Relaxed structures from a DFT study of an O vacancy holding one H in amorphous In-Ga oxide (In:Ga = 1:5)

They can include metastable forms and reference structures, such as a clean host or a free molecule. Learned potentials proposed many of the starting structures, and made any amorphous part.

A periodic cell (Ga60HIn12O107, charge +1), relaxed in r2SCAN:
180
Lattice="13.1346 0 0 0 13.1346 0 0 0 13.1346" pbc="T T T"
O 6.683 9.674 0.131
O 9.507 1.9 0.175
O 3.949 9.502 0.217
Ga 0.532 6.48 0.262
Ga 10.329 7.415 0.508
O 1.383 12.697 0.5
O 7.808 4.554 0.908
O 9.798 9.086 0.924
Ga 2.284 9.339 0.946
O 12.147 10.789 0.988
O 6.897 0.782 1.115
O 5.063 6.857 1.097
Ga 0.176 3.46 1.221
Ga 3.29 2.049 1.284
O 1.51 7.704 1.268
O 8.69 11.511 1.303
In 6.503 2.929 1.441
O 0.255 5.281 1.62
In 5.486 8.996 1.72
Ga 10.222 2.145 1.826
O 1.637 2.52 1.939
Ga 5.386 12.642 1.885
O 4.482 3.219 1.966
O 10.165 6.308 1.964
O 3.73 0.361 2.111
O 11.934 2.686 2.147
Ga 2.155 12.464 2.109
Ga 8.859 5.058 2.338
Ga 8.751 9.934 2.342
O 2.308 10.608 2.338
Ga 8.134 12.986 2.256
O 7.533 8.463 2.43
H 2.852 5.741 2.614
O 5.519 10.931 2.587
Ga 4.304 6.297 2.737
Ga 12.119 10.044 2.755
O 9.603 0.712 2.936
O 9.556 3.51 2.937
O 12.28 8.144 2.868
In 0.868 6.777 3.117
O 10.413 10.396 3.259
O 1.161 0.143 3.443
O 4.646 8.006 3.376
Ga 10.966 7.032 3.518
O 6.642 13 3.457
O 6.509 3.044 3.602
Ga 1.416 1.992 3.719
O 7.823 5.81 3.661
Ga 4.587 3.309 3.907
O 8.062 10.498 4.042
O 0.137 10.73 4.049
O 5.016 5.152 4.105
Ga 7.795 7.657 4.056
Ga 1.861 10.044 4.077
In 11.331 3.573 4.241
O 1.972 8.288 4.219
O 11.848 5.63 4.263
Ga 6.413 11.265 4.332
O 3.074 2.436 4.401
O 9.618 7.881 4.433
O 0.291 3.124 4.563
Ga 6.786 4.63 4.591
Ga 9.809 0.699 4.872
O 1.193 5.975 4.949
Ga 9.763 10.549 4.988
Ga 4.891 8.464 5.122
Ga 0.946 12.468 5.122
O 11.218 1.738 5.228
O 4.99 10.303 5.261
O 6.61 7.829 5.448
O 2.394 11.28 5.359
O 8.266 1.598 5.463
O 4.322 0.152 5.692
In 6.303 0.976 5.779
O 9.82 4.337 5.755
O 11.271 9.563 5.833
O 9.722 12.219 5.76
O 1.435 0.988 5.921
O 4.982 2.728 6.009
Ga 1.926 7.398 5.956
Ga 12.829 5.694 6.089
O 6.709 12.071 6.069
Ga 3.309 1.677 6.168
O 3.739 7.641 6.247
Ga 4.043 11.57 6.245
Ga 0.198 2.519 6.319
Ga 10.155 8.164 6.282
Ga 8.703 3.082 6.429
O 7.19 4.257 6.358
O 12.896 11.861 6.447
O 8.777 9.627 6.548
O 11.428 6.802 6.721
Ga 12.827 9.989 6.656
O 1.23 8.944 6.845
O 12.324 4.051 6.864
O 8.885 6.987 6.957
Ga 10.047 5.581 7.088
In 8.273 11.555 7.305
O 1.8 3.069 7.351
O 3.737 5.273 7.42
O 1.034 6.268 7.357
In 7.315 8.237 7.459
In 5.462 4.192 7.584
O 12.68 1.602 7.873
Ga 2.042 4.846 7.941
Ga 12.849 12.921 7.927
O 6.676 1.306 8.022
O 9.421 2.346 7.968
Ga 4.268 7.082 7.967
O 3.605 1.37 8.145
O 5.379 8.703 8.11
O 4.082 11.414 8.147
O 5.894 6.166 8.482
O 12.761 9.753 8.521
In 11.355 3.069 8.624
O 1.443 12.954 8.559
Ga 1.84 1.695 8.697
O 10.042 4.845 8.757
Ga 1.323 8.727 8.774
Ga 8.302 1.296 8.96
O 2.822 7.51 9.01
Ga 5.348 10.289 9.025
O 7.163 10.597 8.952
O 8.83 12.679 8.966
Ga 5.173 1.491 9.085
O 9.839 10.078 9.18
O 11.712 12.319 9.212
O 8.003 7.627 9.434
Ga 2.629 11.797 9.353
O 5.339 3.294 9.496
Ga 11.562 10.536 9.614
O 1.971 4.839 9.77
O 2.211 10.066 9.818
Ga 9.436 8.506 10.047
O 12.267 4.365 10.122
Ga 6.691 6.525 10.071
O 0.611 7.731 10.239
O 1.249 2.242 10.306
Ga 10.797 5.429 10.313
Ga 8.49 11.301 10.28
O 10.804 7.293 10.407
O 11.031 1.833 10.51
Ga 2.121 6.539 10.544
O 5.336 0.634 10.682
O 8.265 1.867 10.733
Ga 11.266 0.052 10.789
O 4.746 10.339 10.817
Ga 0.745 3.99 10.993
O 7.161 4.972 10.971
O 2.632 12.662 10.979
Ga 5.561 3.917 11.229
Ga 12.31 8.147 11.225
O 11.795 9.908 11.359
O 9.942 12.083 11.421
Ga 3.088 9.524 11.458
O 8.761 9.531 11.457
O 7.248 11.944 11.527
Ga 9.773 2.562 11.636
O 4.369 5.192 11.639
O 6.156 7.515 11.561
O 9.877 4.455 11.702
O 3.151 7.657 11.679
O 12.731 12.765 11.817
Ga 4.024 0.214 11.895
In 1.161 1.062 12.047
O 1.154 5.631 11.96
In 7.028 0.826 12.067
Ga 5.861 10.922 12.206
Ga 8.292 5.169 12.381
Ga 7.601 8.403 12.368
O 6.113 2.722 12.517
Ga 4.612 6.783 12.456
O 1.464 9.986 12.529
O 0.322 2.98 12.595
O 8.782 6.95 12.642
O 3.172 1.66 12.654
O 12.021 7.29 12.865
Ga 0.281 11.38 12.889
In 10.256 10.792 12.988
O 5.022 12.328 13.104

A periodic cell (Ga60HIn12O107, charge +1), relaxed in HSE06:
180
Lattice="13.1346 0 0 0 13.1346 0 0 0 13.1346" pbc="T T T"
O 6.673 9.667 0.124
O 9.588 1.896 0.172
O 3.941 9.491 0.218
Ga 0.517 6.483 0.264
Ga 10.318 7.408 0.51
O 1.352 12.728 0.526
O 7.819 4.539 0.905
O 9.802 9.082 0.911
Ga 2.278 9.352 0.94
O 12.143 10.786 0.986
O 6.938 0.818 1.061
O 5.049 6.865 1.091
Ga 0.189 3.468 1.24
Ga 3.28 2.031 1.282
O 1.49 7.724 1.253
O 8.708 11.496 1.284
In 6.504 2.922 1.415
O 0.273 5.291 1.627
In 5.485 8.986 1.714
Ga 10.248 2.144 1.836
O 4.485 3.202 1.929
Ga 5.363 12.595 1.89
O 1.65 2.531 1.965
O 10.156 6.306 1.966
O 3.722 0.344 2.101
Ga 2.135 12.471 2.122
O 11.953 2.695 2.166
Ga 8.139 12.992 2.187
Ga 8.858 5.048 2.34
Ga 8.753 9.928 2.333
O 2.285 10.619 2.33
O 7.536 8.459 2.425
H 2.847 5.751 2.597
O 5.469 10.891 2.604
Ga 4.303 6.306 2.733
Ga 12.112 10.038 2.756
O 9.585 0.712 2.917
O 9.573 3.511 2.931
O 12.278 8.135 2.88
In 0.887 6.813 3.102
O 10.407 10.374 3.258
O 4.668 7.998 3.379
O 6.642 12.953 3.355
O 1.177 0.152 3.476
Ga 10.971 7.009 3.519
O 6.488 3.053 3.576
Ga 1.439 2.001 3.742
O 7.81 5.799 3.654
Ga 4.582 3.309 3.845
Ga 7.797 7.648 4.046
O 8.058 10.484 4.029
O 0.129 10.724 4.043
O 5.003 5.139 4.085
Ga 1.848 10.054 4.068
O 1.992 8.304 4.211
In 11.331 3.559 4.256
O 11.825 5.603 4.276
Ga 6.42 11.267 4.314
O 3.108 2.43 4.412
O 9.62 7.857 4.433
O 0.292 3.094 4.595
Ga 6.77 4.62 4.582
Ga 9.759 0.7 4.85
O 1.164 6.016 4.929
Ga 9.751 10.553 4.979
Ga 4.9 8.467 5.121
O 11.152 1.745 5.213
Ga 0.977 12.487 5.153
O 5.016 10.303 5.283
O 2.403 11.278 5.35
O 6.618 7.83 5.442
O 8.226 1.604 5.471
O 4.338 0.14 5.725
O 9.703 12.222 5.741
O 9.815 4.338 5.772
O 11.257 9.58 5.846
In 6.293 0.982 5.896
Ga 1.926 7.408 5.949
O 1.476 0.999 5.953
O 6.741 12.091 6.033
O 4.986 2.709 6.085
Ga 12.822 5.697 6.079
Ga 3.335 1.669 6.19
O 3.739 7.652 6.244
Ga 4.045 11.555 6.248
O 7.173 4.251 6.346
Ga 10.155 8.167 6.27
Ga 0.242 2.543 6.357
Ga 8.699 3.083 6.426
O 8.767 9.632 6.543
O 12.923 11.869 6.457
O 11.426 6.806 6.707
Ga 12.82 9.997 6.655
O 1.214 8.943 6.841
O 12.336 4.056 6.872
O 8.898 7.003 6.975
Ga 10.049 5.59 7.085
O 1.04 6.26 7.331
In 8.272 11.553 7.293
O 1.812 3.076 7.396
O 3.736 5.285 7.426
In 7.319 8.241 7.444
In 5.457 4.212 7.589
O 12.665 1.603 7.859
Ga 12.854 12.927 7.938
O 9.409 2.356 7.973
Ga 2.047 4.862 7.954
Ga 4.262 7.093 7.966
O 6.683 1.267 8.075
O 5.393 8.701 8.111
O 4.075 11.399 8.147
O 3.613 1.356 8.179
O 5.875 6.168 8.493
O 12.762 9.765 8.517
In 11.35 3.068 8.611
O 1.442 12.965 8.582
Ga 1.862 1.695 8.725
O 10.06 4.844 8.746
Ga 1.318 8.739 8.772
O 7.157 10.619 8.939
O 8.847 12.665 8.948
Ga 8.328 1.281 8.972
O 2.808 7.514 9
Ga 5.351 10.287 9.024
Ga 5.175 1.504 9.113
O 9.839 10.066 9.183
O 11.728 12.312 9.22
O 7.991 7.638 9.421
Ga 2.63 11.798 9.358
O 5.351 3.305 9.492
Ga 11.557 10.53 9.614
O 1.956 4.857 9.778
O 2.217 10.067 9.818
Ga 9.428 8.498 10.044
O 12.256 4.342 10.132
Ga 6.689 6.537 10.066
O 0.598 7.743 10.233
O 1.259 2.248 10.324
Ga 10.793 5.414 10.31
Ga 8.494 11.298 10.268
O 10.789 7.276 10.407
O 11.027 1.817 10.494
Ga 2.103 6.557 10.542
O 5.324 0.646 10.707
O 8.287 1.848 10.742
Ga 11.271 0.043 10.792
O 4.754 10.341 10.817
Ga 0.741 3.997 11
O 7.158 4.991 10.971
O 2.637 12.65 10.988
Ga 5.562 3.936 11.223
Ga 12.291 8.131 11.218
O 11.779 9.886 11.348
O 8.745 9.518 11.447
O 9.958 12.058 11.413
Ga 3.091 9.532 11.461
O 7.253 11.954 11.511
Ga 9.795 2.556 11.638
O 6.153 7.515 11.56
O 9.864 4.448 11.689
O 4.369 5.195 11.651
O 3.149 7.665 11.665
O 12.736 12.774 11.822
Ga 4.019 0.198 11.91
In 7.021 0.837 12.048
O 1.132 5.648 11.954
In 1.154 1.072 12.056
Ga 5.881 10.926 12.195
Ga 8.289 5.164 12.379
Ga 4.605 6.79 12.448
Ga 7.595 8.398 12.367
O 6.125 2.742 12.496
O 1.474 10.024 12.533
O 0.345 2.99 12.614
O 3.162 1.638 12.661
O 8.771 6.944 12.651
O 12.006 7.282 12.861
Ga 0.281 11.4 12.906
In 10.262 10.781 12.982
O 5.036 12.318 13.112

A periodic cell (Ga60In12O108), relaxed in r2SCAN:
180
Lattice="13.1346 0 0 0 13.1346 0 0 0 13.1346" pbc="T T T"
O 6.704 9.714 0.104
O 9.562 1.886 0.198
O 3.949 9.556 0.183
Ga 0.509 6.482 0.277
Ga 10.317 7.405 0.528
O 1.375 12.691 0.481
O 7.8 4.534 0.937
O 9.771 9.08 0.916
Ga 2.286 9.33 0.915
O 12.142 10.764 0.983
O 6.911 0.743 1.068
O 5.1 6.988 1.069
Ga 3.267 2.039 1.232
Ga 0.182 3.451 1.235
O 1.54 7.69 1.248
O 8.728 11.518 1.279
In 6.469 2.903 1.5
O 0.131 5.276 1.6
In 5.507 9.105 1.702
Ga 10.263 2.143 1.846
Ga 5.396 12.699 1.804
O 4.428 3.272 1.858
O 1.665 2.556 1.987
O 10.128 6.318 1.991
O 3.726 0.372 2.057
Ga 2.164 12.451 2.083
O 11.987 2.612 2.162
Ga 8.157 12.976 2.248
O 2.312 10.597 2.318
Ga 8.834 5.045 2.381
Ga 8.778 9.953 2.359
O 7.522 8.528 2.519
O 5.525 11.017 2.559
O 2.841 5.511 2.712
Ga 4.391 6.476 2.701
O 12.325 8.108 2.848
Ga 12.143 9.995 2.754
O 9.634 3.534 2.939
O 9.601 0.724 2.951
In 1.005 6.644 3.104
O 10.436 10.347 3.279
O 1.172 0.128 3.416
O 4.638 8.158 3.373
O 6.612 13.095 3.405
Ga 3.692 4.012 3.452
Ga 11.003 7.031 3.515
O 6.667 2.889 3.584
O 7.755 5.747 3.69
Ga 1.393 1.965 3.779
O 5.043 5.207 3.99
O 8.106 10.762 3.962
Ga 7.791 7.581 4.083
Ga 1.879 10.027 4.067
O 0.152 10.701 4.051
O 1.984 8.268 4.204
In 11.33 3.606 4.277
O 11.835 5.64 4.318
Ga 6.402 11.351 4.301
O 3.02 2.642 4.406
O 9.618 7.846 4.436
Ga 6.657 4.458 4.53
O 0.282 3.171 4.561
Ga 9.817 0.762 4.882
O 1.163 5.988 5.025
Ga 9.77 10.629 4.992
Ga 4.912 8.532 5.148
Ga 0.993 12.476 5.112
O 11.253 1.762 5.237
In 6.233 1.202 5.282
O 5.035 10.368 5.265
O 2.431 11.288 5.331
O 4.245 0.265 5.502
O 8.285 1.614 5.513
O 6.625 7.903 5.467
O 1.444 1.05 5.83
O 9.826 4.354 5.831
O 11.267 9.608 5.84
O 9.75 12.29 5.777
Ga 1.929 7.42 5.956
O 6.605 12.282 5.975
Ga 12.806 5.743 6.146
Ga 3.352 1.806 6.161
O 5 2.724 6.2
O 3.749 7.667 6.232
Ga 4.104 11.712 6.181
Ga 0.201 2.555 6.316
O 7.16 4.278 6.322
Ga 10.153 8.215 6.259
O 12.916 11.887 6.419
Ga 8.658 3.115 6.473
O 8.752 9.76 6.479
Ga 12.842 10.015 6.631
O 11.404 6.846 6.757
O 1.243 8.974 6.827
O 12.358 4.083 6.912
O 8.879 7.096 6.998
Ga 9.999 5.646 7.117
In 8.159 11.749 7.2
O 1.831 3.081 7.346
O 3.727 5.301 7.399
O 1.023 6.32 7.417
In 7.343 8.411 7.473
In 5.468 4.211 7.62
O 12.677 1.623 7.855
Ga 2.041 4.876 7.943
Ga 12.824 12.944 7.9
O 9.435 2.381 7.998
Ga 4.271 7.093 7.958
O 6.733 1.342 8.082
O 5.368 8.719 8.094
O 4.09 11.469 8.086
O 3.598 1.312 8.157
O 5.856 6.159 8.529
O 12.767 9.767 8.498
O 1.422 12.97 8.517
In 11.352 3.102 8.616
Ga 1.858 1.701 8.691
O 10.023 4.893 8.781
Ga 1.325 8.734 8.755
O 7.155 10.607 8.829
O 8.851 12.692 8.925
Ga 8.317 1.322 8.991
Ga 5.198 1.514 9.036
O 2.832 7.533 9.014
Ga 5.326 10.325 8.97
O 9.84 10.057 9.169
O 11.71 12.323 9.194
Ga 2.63 11.827 9.289
O 7.982 7.667 9.44
O 5.275 3.313 9.536
Ga 11.561 10.537 9.592
O 1.975 4.853 9.777
O 2.224 10.092 9.774
O 12.259 4.372 10.139
Ga 6.699 6.535 10.077
Ga 9.445 8.494 10.053
O 0.613 7.761 10.239
Ga 8.512 11.303 10.2
O 1.228 2.251 10.287
Ga 10.789 5.431 10.343
O 10.811 7.294 10.425
O 11.055 1.841 10.518
Ga 2.112 6.561 10.544
O 5.33 0.657 10.657
Ga 11.258 0.054 10.771
O 8.303 1.868 10.774
O 4.751 10.356 10.768
O 2.615 12.659 10.936
Ga 0.748 4 10.998
O 7.146 4.982 10.998
Ga 12.315 8.159 11.236
Ga 5.537 3.921 11.263
O 11.798 9.92 11.344
Ga 3.083 9.558 11.425
O 7.25 11.944 11.434
O 9.944 12.072 11.385
O 8.771 9.531 11.452
O 6.157 7.544 11.554
Ga 9.807 2.559 11.668
O 9.875 4.457 11.73
O 4.362 5.207 11.705
O 3.148 7.689 11.667
Ga 4.011 0.22 11.836
O 12.717 12.756 11.808
In 7.006 0.83 12.033
In 1.141 1.052 12.015
O 1.128 5.656 11.955
Ga 5.877 10.937 12.144
Ga 8.278 5.152 12.413
Ga 4.613 6.829 12.439
Ga 7.611 8.411 12.367
O 6.104 2.723 12.549
O 1.453 9.985 12.504
O 3.145 1.652 12.606
O 0.353 2.98 12.603
O 8.77 6.942 12.654
O 12.009 7.314 12.876
Ga 0.266 11.371 12.883
In 10.246 10.778 12.959
O 5.025 12.339 13.041

A periodic cell (Ga60HIn12O107, net moment 1 μB), relaxed in r2SCAN:
180
Lattice="13.1346 0 0 0 13.1346 0 0 0 13.1346" pbc="T T T"
O 9.333 1.817 0.104
O 3.675 9.525 0.064
O 6.627 9.623 0.166
Ga 0.519 6.409 0.306
O 1.067 12.547 0.483
O 7.799 4.777 0.709
Ga 10.469 7.536 0.666
O 9.317 9.027 0.733
O 11.675 10.883 0.729
Ga 2.002 9.223 0.783
In 5.811 4.035 0.977
O 8.718 11.514 1.091
Ga 3.032 2.015 1.222
Ga 0.032 3.322 1.187
O 4.96 7.027 1.248
O 6.813 0.517 1.294
O 1.475 7.565 1.36
O 0.279 5.117 1.597
In 5.298 9.119 1.734
Ga 9.922 2.205 1.788
Ga 5.186 12.807 1.832
O 3.459 0.336 1.894
O 4.036 3.38 1.888
O 1.373 2.289 1.958
O 11.627 2.817 2.002
O 9.942 6.298 1.96
Ga 1.968 12.332 2.041
O 11.632 8.21 2.187
O 2.178 10.463 2.209
Ga 8.15 12.815 2.242
Ga 8.627 5.094 2.299
Ga 8.538 10.086 2.307
Ga 11.686 10.058 2.398
O 5.21 11.04 2.463
H 2.734 5.821 2.742
O 7.285 8.813 2.789
O 9.511 0.731 2.895
Ga 4.126 6.54 2.882
O 9.313 3.548 2.955
In 0.762 6.282 3.301
O 10.103 10.398 3.31
Ga 10.787 7.143 3.447
O 4.45 8.24 3.51
O 7.609 5.872 3.646
O 12.889 10.559 3.586
O 7.761 11.527 3.557
O 1.306 13.103 3.567
O 5.571 0.121 3.731
Ga 4.303 3.504 3.716
Ga 1.276 1.896 3.794
Ga 1.385 9.838 3.779
O 6.117 3.07 3.894
In 11.225 3.813 4.017
O 11.917 5.842 4.009
O 4.813 5.289 4.128
O 1.543 8.07 4.137
Ga 6.004 11.492 4.104
Ga 7.822 7.692 4.155
O 2.961 2.532 4.401
O 0.091 3.192 4.37
O 9.585 7.99 4.468
Ga 6.564 4.731 4.643
Ga 9.77 0.711 4.773
O 11.065 1.92 5.113
Ga 4.971 8.618 5.24
Ga 10.033 10.454 5.151
In 6.193 1.386 5.266
O 1.288 5.794 5.291
O 5.075 10.475 5.378
O 1.818 10.634 5.393
Ga 1.48 12.51 5.351
O 8.265 1.606 5.462
O 6.634 7.844 5.552
O 1.153 1.258 5.729
O 9.805 4.493 5.669
O 9.76 12.257 5.677
Ga 2.021 7.409 5.842
Ga 12.711 2.282 6.028
O 11.522 9.613 6.005
O 3.255 13.03 5.984
Ga 3.047 1.835 6.167
Ga 8.742 3.158 6.343
O 7.145 4.246 6.334
O 3.789 7.676 6.253
O 8.599 9.979 6.305
O 13.015 12 6.28
O 6.278 12.6 6.306
O 4.791 2.427 6.405
Ga 0.204 10.134 6.487
Ga 0.003 5.518 6.625
Ga 4.556 11.892 6.567
O 12.271 3.919 6.855
O 11.71 6.69 6.862
O 9.246 7.243 7.019
Ga 10.771 8.29 7.021
O 1.103 8.506 6.974
In 8.103 11.876 7.041
Ga 10.166 5.632 7.068
O 3.909 5.172 7.343
In 7.591 8.425 7.424
O 2.222 2.794 7.607
O 12.436 1.476 7.734
In 5.585 3.979 7.752
O 9.459 2.47 7.904
O 1.151 5.83 7.95
Ga 4.39 6.968 7.945
Ga 12.822 12.845 7.865
O 5.582 8.581 8.076
O 6.663 1.899 8.237
Ga 2.405 4.569 8.192
O 4.256 11.255 8.261
O 0.176 10.167 8.44
O 10.435 9.278 8.634
O 1.377 12.858 8.605
In 11.423 3.05 8.672
O 5.853 5.996 8.7
O 3.687 0.683 8.824
O 10.194 4.911 8.758
Ga 1.533 8.76 8.816
O 7.302 10.604 8.817
O 8.587 12.862 8.809
Ga 2.018 1.479 8.885
Ga 8.302 1.546 8.972
O 2.994 7.493 9.033
Ga 5.51 10.12 9.045
O 11.499 12.175 8.956
Ga 5.23 1.479 9.319
Ga 11.759 10.384 9.34
O 8.122 7.629 9.394
Ga 2.806 11.9 9.391
O 4.95 3.302 9.688
O 2.484 10.059 9.906
O 12.444 4.306 10.089
O 2.367 4.671 10.05
Ga 6.838 6.561 10.091
Ga 9.648 8.346 10.077
O 0.752 7.81 10.248
Ga 8.282 11.557 10.16
O 1.148 2.139 10.299
Ga 11.043 5.446 10.315
O 11.024 1.778 10.45
O 11.087 7.26 10.432
Ga 2.135 6.487 10.496
Ga 11.229 13.105 10.538
O 8.274 1.933 10.772
O 5.067 10.144 10.837
O 5.538 0.636 10.899
O 7.301 4.92 10.876
Ga 0.867 3.911 11.043
O 11.666 9.909 11.124
O 9.828 12.115 11.134
O 2.64 12.576 11.107
Ga 5.737 3.865 11.213
O 8.777 9.585 11.211
Ga 3.422 9.325 11.338
Ga 12.578 8.322 11.406
Ga 9.817 2.547 11.613
O 3.369 7.458 11.608
O 12.677 12.661 11.565
O 10.06 4.406 11.661
O 6.364 7.436 11.694
O 7.319 11.989 11.654
Ga 4.058 0.252 11.905
O 1.12 5.635 11.938
In 1.104 0.908 12.006
Ga 8.514 5.263 12.232
In 7.212 0.91 12.342
Ga 5.932 10.976 12.275
O 4.84 4.977 12.401
O 9.063 7.009 12.406
Ga 7.838 8.469 12.488
O 0.817 9.646 12.547
O 3.076 1.676 12.58
O 6.146 2.691 12.574
O 0.326 2.882 12.584
Ga 4.801 6.786 12.552
In 9.941 10.771 12.693
Ga 13.115 11.286 12.758
O 12.075 7.269 12.86
O 4.901 12.251 13.101

A periodic cell (Ga60HIn12O107, net moment 1 μB), relaxed in HSE06:
180
Lattice="13.1346 0 0 0 13.1346 0 0 0 13.1346" pbc="T T T"
O 9.356 1.819 0.108
O 3.658 9.526 0.052
O 6.621 9.621 0.152
Ga 0.515 6.409 0.31
O 1.049 12.562 0.5
O 7.847 4.742 0.682
Ga 10.459 7.537 0.663
O 9.313 9.029 0.725
O 11.651 10.888 0.728
Ga 1.992 9.228 0.774
In 5.808 4.079 0.981
O 8.73 11.505 1.094
Ga 3.025 1.997 1.228
Ga 0.045 3.319 1.199
O 4.941 7.065 1.224
O 6.809 0.492 1.283
O 1.464 7.573 1.352
O 0.306 5.114 1.602
In 5.306 9.122 1.727
Ga 9.934 2.206 1.79
Ga 5.182 12.795 1.829
O 3.457 0.318 1.893
O 4.032 3.35 1.88
O 1.375 2.282 1.973
O 11.635 2.818 2.002
O 9.926 6.303 1.954
Ga 1.958 12.334 2.049
O 11.607 8.218 2.182
O 2.162 10.467 2.203
Ga 8.152 12.808 2.231
Ga 8.621 5.085 2.283
Ga 8.536 10.08 2.306
Ga 11.659 10.059 2.394
O 5.208 11.031 2.458
H 2.742 5.83 2.728
O 7.291 8.803 2.776
O 9.492 0.738 2.896
O 9.337 3.557 2.946
Ga 4.152 6.533 2.865
In 0.771 6.276 3.306
O 10.087 10.38 3.328
Ga 10.784 7.132 3.433
O 4.48 8.227 3.505
O 7.749 11.52 3.537
O 7.606 5.853 3.642
O 12.873 10.566 3.56
O 1.315 13.107 3.58
O 5.571 0.111 3.735
Ga 4.301 3.497 3.693
Ga 1.286 1.899 3.809
Ga 1.361 9.844 3.764
O 6.095 3.048 3.932
In 11.228 3.809 4.015
O 11.922 5.832 3.973
O 4.809 5.277 4.121
Ga 7.824 7.674 4.135
O 1.538 8.077 4.118
Ga 6 11.485 4.093
O 2.965 2.541 4.419
O 0.084 3.182 4.373
O 9.58 7.953 4.465
Ga 6.555 4.714 4.632
Ga 9.751 0.726 4.774
O 11.062 1.918 5.101
Ga 4.983 8.617 5.233
Ga 10.031 10.471 5.166
In 6.185 1.373 5.273
O 1.282 5.825 5.304
O 5.074 10.476 5.369
O 1.793 10.633 5.378
Ga 1.481 12.513 5.359
O 8.253 1.619 5.469
O 6.65 7.862 5.538
O 1.154 1.263 5.738
O 9.804 4.484 5.675
O 9.73 12.268 5.671
Ga 2.031 7.441 5.818
Ga 12.702 2.279 6.025
O 11.521 9.624 6.009
O 3.251 13.024 6
Ga 3.049 1.835 6.178
O 3.799 7.677 6.245
O 7.129 4.248 6.333
O 8.611 9.987 6.334
O 13.028 12.003 6.3
O 6.283 12.592 6.309
O 4.798 2.391 6.44
Ga 8.727 3.167 6.354
Ga 0.207 10.138 6.495
Ga 0.01 5.518 6.637
Ga 4.562 11.89 6.565
O 12.275 3.917 6.85
O 11.716 6.693 6.835
O 9.259 7.243 7.025
Ga 10.78 8.29 7.018
O 1.118 8.511 6.972
Ga 10.18 5.634 7.053
In 8.098 11.877 7.054
O 3.904 5.166 7.364
In 7.598 8.411 7.406
O 2.24 2.781 7.63
O 12.414 1.475 7.726
In 5.577 3.978 7.748
O 9.447 2.491 7.915
Ga 4.39 6.968 7.942
Ga 12.833 12.857 7.876
O 1.12 5.784 7.992
O 5.601 8.59 8.069
Ga 2.405 4.561 8.213
O 6.668 1.893 8.263
O 4.264 11.258 8.259
O 0.181 10.154 8.439
O 10.46 9.265 8.634
O 1.387 12.866 8.61
In 11.422 3.051 8.664
O 10.223 4.917 8.739
O 5.86 6.007 8.681
Ga 1.538 8.755 8.817
O 7.298 10.641 8.832
O 8.605 12.872 8.801
O 3.697 0.677 8.863
Ga 2.037 1.476 8.911
Ga 8.307 1.551 8.982
O 2.986 7.479 9.019
Ga 5.52 10.126 9.041
O 11.529 12.171 8.975
Ga 5.234 1.49 9.339
Ga 11.77 10.379 9.341
O 8.126 7.643 9.382
Ga 2.811 11.898 9.393
O 4.974 3.316 9.687
O 2.5 10.054 9.895
O 12.435 4.28 10.1
O 2.368 4.669 10.07
Ga 6.845 6.571 10.073
Ga 9.655 8.351 10.072
Ga 8.278 11.59 10.161
O 1.158 2.133 10.317
Ga 11.049 5.436 10.305
O 0.757 7.819 10.257
O 11.006 1.768 10.441
O 11.079 7.246 10.441
Ga 2.13 6.487 10.498
Ga 11.228 13.101 10.547
O 8.276 1.919 10.784
O 5.073 10.152 10.831
O 5.523 0.664 10.929
O 7.303 4.94 10.867
Ga 0.865 3.909 11.052
O 11.657 9.89 11.113
O 9.834 12.097 11.128
O 2.631 12.564 11.108
Ga 5.747 3.882 11.217
O 8.782 9.577 11.213
Ga 3.431 9.331 11.332
Ga 12.569 8.313 11.406
Ga 9.817 2.543 11.615
O 10.053 4.4 11.633
O 3.38 7.466 11.585
O 12.665 12.673 11.589
O 6.367 7.443 11.674
O 7.314 12.015 11.652
Ga 4.042 0.237 11.911
O 1.104 5.643 11.934
In 1.096 0.908 12.016
Ga 8.523 5.267 12.217
In 7.187 0.935 12.347
Ga 5.941 10.983 12.267
O 4.847 4.997 12.389
O 9.056 7.011 12.408
Ga 4.805 6.801 12.534
Ga 7.837 8.47 12.476
O 3.059 1.648 12.593
O 6.155 2.724 12.583
O 0.339 2.883 12.597
O 0.796 9.665 12.561
In 9.931 10.766 12.69
Ga 13.103 11.301 12.782
O 12.072 7.272 12.866
O 4.898 12.241 13.097
